Relaxed surfaces of TlPt2Be2 (I4/mmm)

Miller indices refer to the conventional cell with roughly a = 3.9 Å, c = 9.9 Å. A slab's termination, or an adsorbate's site, needn't be the most stable one. Unless it was free, the lattice is the bulk crystal's, which may come from another functional.

A (001) slab (12 Be, 12 Pt and 6 Tl atoms), relaxed in r2SCAN:
30
Lattice="3.9259 0 0 0 7.8517 0 0 0 30.1788" pbc="T T F"
Tl 0 0.675 7.424
Be 1.963 2.836 8.89
Be 1.963 6.609 8.992
Pt 1.963 0.798 9.864
Pt 0 2.771 9.877
Pt 0 6.649 10.014
Pt 1.963 4.696 10.057
Be 0 0.807 11.023
Be 0 4.635 11.132
Tl 1.963 2.274 12.518
Tl 1.963 6.319 12.564
Be 0 3.926 13.911
Be 0 0.07 13.965
Pt 1.963 3.917 15.031
Pt 1.963 0.004 15.128
Pt 0 1.972 15.148
Pt 0 5.885 15.05
Be 1.963 5.819 16.213
Be 1.963 1.963 16.268
Tl 0 7.422 17.615
Tl 0 3.615 17.661
Be 1.963 1.254 19.047
Be 1.963 5.082 19.156
Pt 0 1.193 20.121
Pt 1.963 7.092 20.165
Pt 1.963 3.118 20.301
Pt 0 5.09 20.315
Be 0 7.132 21.187
Be 0 3.053 21.289
Tl 1.963 5.214 22.755

A (001) slab (6 Be, 6 Pt and 3 Tl atoms), relaxed in r2SCAN with the first 5 atoms held:
15
Lattice="3.9259 0 0 0 3.9259 0 0 0 28.6953" pbc="T T F"
Be 1.963 1.963 12.46
Pt 1.963 0 13.606
Pt 0 1.963 13.606
Be 0 0 14.752
Tl 1.963 1.963 16.236
Be 0 0 7.505
Pt 1.963 0 8.501
Pt 0 1.963 8.501
Be 1.963 1.963 9.612
Tl 0 0 11.071
Be 0 0 17.588
Pt 1.963 0 18.756
Pt 0 1.963 18.756
Be 1.963 1.963 19.845
Tl 0 0 21.38
